Relaxed crystal structures

Nb2Te4O13 (P-1), relaxed in r2SCAN:
{"group": "P-1", "cell": {"a": 7.586, "b": 12.783, "c": 12.829, "alpha": 115.98, "beta": 90.2, "gamma": 90.25}, "sites": [["Nb", "2i", 0.1051, 0.2815, 0.4652], ["Nb", "2i", 0.1426, 0.7991, 0.9626], ["Nb", "2i", 0.3577, 0.2076, 0.0486], ["Nb", "2i", 0.3943, 0.7028, 0.5269], ["Te", "2i", 0.0505, 0.2353, 0.7122], ["Te", "2i", 0.1223, 0.4677, 0.2988], ["Te", "2i", 0.1281, 0.9859, 0.7988], ["Te", "2i", 0.2006, 0.5469, 0.0101], ["Te", "2i", 0.2875, 0.9468, 0.4813], ["Te", "2i", 0.3747, 0.5523, 0.724], ["Te", "2i", 0.3786, 0.0504, 0.2412], ["Te", "2i", 0.473, 0.2675, 0.8097], ["O", "2i", 0.0397, 0.5098, 0.1004], ["O", "2i", 0.0579, 0.424, 0.6212], ["O", "2i", 0.0631, 0.9286, 0.1102], ["O", "2i", 0.1056, 0.3826, 0.3856], ["O", "2i", 0.1125, 0.8791, 0.8687], ["O", "2i", 0.1255, 0.8994, 0.3511], ["O", "2i", 0.1258, 0.2454, 0.0712], ["O", "2i", 0.1281, 0.7536, 0.561], ["O", "2i", 0.1345, 0.1909, 0.5587], ["O", "2i", 0.1343, 0.7029, 0.0576], ["O", "2i", 0.1891, 0.1427, 0.3301], ["O", "2i", 0.1903, 0.641, 0.8234], ["O", "2i", 0.1916, 0.1393, 0.7529], ["O", "2i", 0.2911, 0.3409, 0.768], ["O", "2i", 0.3129, 0.5637, 0.3861], ["O", "2i", 0.3203, 0.0641, 0.8979], ["O", "2i", 0.3522, 0.6158, 0.6189], ["O", "2i", 0.3668, 0.1177, 0.136], ["O", "2i", 0.3731, 0.3295, 0.5016], ["O", "2i", 0.3736, 0.5991, 0.1476], ["O", "2i", 0.3811, 0.7946, 0.4333], ["O", "2i", 0.3759, 0.8316, 0.9937], ["O", "2i", 0.396, 0.3086, 0.9623], ["O", "2i", 0.4337, 0.8496, 0.6748], ["O", "2i", 0.4373, 0.3495, 0.1906], ["O", "2i", 0.4456, 0.9986, 0.4022]]}
